Relaxed structures: Fm-3m Pb(110) on Fd-3m CoCr2O4(110)

3 cells of Pb(110) on 1 of CoCr2O4(110), with [1-1-2] along [1-10]; the film is strained by −3.4% and −3.4% in the plane and +5.2% along its normal. The learned potential PET-MAD placed the film on the substrate, for up to three pairs of terminations. DFT then relaxed up to 6 Å on each side of the interface, with the rest of the substrate held and the rest of the film rigid, and the same atoms of each slab alone.

The interface (Co14Cr28O56Pb21), relaxed in r2SCAN+rVV10:
119
Lattice="5.8707 0 0 0 8.3025 0 0 0 48" pbc="T T F"
O 2.947 0.71 7.457
O 2.936 5.435 7.843
Cr 2.939 7.324 7.883
Co 2.937 2.014 8.859
O 1.422 3.236 9.171
O 4.452 3.236 9.173
Cr 1.599 5.065 9.246
Cr 4.272 5.063 9.25
O 1.546 7.075 9.213
O 4.326 7.072 9.218
Co 0 8.095 9.469
Cr 0.003 3.056 10.436
O 0.002 5.113 10.358
O 2.934 5.313 10.619
O 2.935 0.911 10.736
Cr 2.935 7.27 10.702
O 0 1.134 10.752
Cr 1.482 1.072 12.093
Cr 4.389 1.073 12.092
O 1.306 3.016 12.073
O 4.564 3.016 12.074
Co 2.935 4.059 12.142
Co 0 6.178 12.067
O 1.574 7.364 12.107
O 4.295 7.364 12.108
O 2.935 0.947 13.427
O 0 1.129 13.427
Cr 0 3.113 13.555
Cr 2.935 7.265 13.555
O 0 5.098 13.684
O 2.935 5.28 13.684
Co 0 0 15.023
Co 2.935 2.076 15.023
O 1.339 3.204 15.023
O 4.532 3.204 15.023
Cr 1.468 5.189 15.023
Cr 4.403 5.189 15.023
O 1.596 7.174 15.023
O 4.275 7.174 15.023
O 0 5.098 16.362
O 2.935 5.28 16.362
Cr 0 3.113 16.491
Cr 2.935 7.265 16.491
O 2.935 0.947 16.619
O 0 1.129 16.619
Cr 1.468 1.038 17.958
Cr 4.403 1.038 17.958
O 1.339 3.023 17.958
O 4.532 3.023 17.958
Co 2.935 4.151 17.958
Co 0 6.227 17.958
O 1.596 7.356 17.958
O 4.275 7.356 17.958
O 2.935 0.947 19.298
O 0 1.129 19.298
Cr 0 3.113 19.426
Cr 2.935 7.265 19.426
O 0 5.098 19.555
O 2.935 5.28 19.555
Co 0 0 20.894
Co 2.935 2.076 20.894
O 1.339 3.204 20.894
O 4.532 3.204 20.894
Cr 1.468 5.189 20.894
Cr 4.403 5.189 20.894
O 1.596 7.174 20.894
O 4.275 7.174 20.894
O 0 5.098 22.233
O 2.935 5.28 22.233
Cr 0 3.113 22.361
Cr 2.935 7.265 22.361
O 2.935 0.947 22.49
O 0 1.129 22.49
Cr 1.467 1.047 23.818
Cr 4.403 1.043 23.817
O 1.328 3.021 23.828
O 4.543 3.021 23.834
Co 2.935 4.129 23.826
Co 5.869 6.218 23.834
O 1.591 7.36 23.811
O 4.271 7.356 23.821
O 2.936 0.938 25.131
O 5.868 1.133 25.16
Cr 2.92 7.268 25.267
Cr 0.004 3.116 25.352
O 2.931 5.283 25.41
O 5.869 5.107 25.461
Co 5.844 8.191 26.618
Co 3.043 2.078 26.728
O 1.395 3.216 26.739
Cr 1.478 5.165 26.749
O 1.578 7.16 26.712
O 4.215 7.21 26.747
O 4.54 3.264 26.76
Cr 4.387 5.193 26.754
O 2.916 5.35 28.058
O 2.666 0.97 28.247
Cr 2.863 7.398 28.191
Pb 0.469 1.819 28.477
Pb 5.692 6.544 29.533
Pb 3.391 3.735 29.712
Pb 2.665 6.681 31.22
Pb 0.546 3.872 31.266
Pb 4.629 0.986 31.453
Pb 1.738 1.167 33.122
Pb 5.635 6.688 33.097
Pb 3.591 4.014 33.184
Pb 4.633 1.209 34.991
Pb 0.719 3.976 34.991
Pb 2.676 6.744 34.991
Pb 1.701 1.215 36.832
Pb 3.658 3.983 36.832
Pb 5.614 6.75 36.832
Pb 4.632 1.207 38.722
Pb 0.718 3.975 38.722
Pb 2.675 6.742 38.722
Pb 1.701 1.208 40.352
Pb 3.658 3.976 40.352
Pb 5.615 6.743 40.352

The strained slab of Fm-3m Pb(110) alone (Pb21), relaxed in r2SCAN+rVV10:
21
Lattice="5.8707 0 0 0 8.3025 0 0 0 24" pbc="T T F"
Pb 1.616 1.343 6.66
Pb 3.572 4.11 6.66
Pb 5.531 6.878 6.66
Pb 4.549 1.339 8.299
Pb 0.635 4.106 8.296
Pb 2.593 6.874 8.296
Pb 1.614 1.336 10.065
Pb 3.57 4.104 10.061
Pb 5.528 6.871 10.062
Pb 4.542 1.326 11.995
Pb 0.628 4.093 11.995
Pb 2.585 6.861 11.995
Pb 1.61 1.332 13.837
Pb 3.567 4.1 13.837
Pb 5.524 6.867 13.837
Pb 4.542 1.324 15.727
Pb 0.628 4.092 15.727
Pb 2.585 6.859 15.727
Pb 1.61 1.325 17.356
Pb 3.567 4.093 17.356
Pb 5.524 6.86 17.356
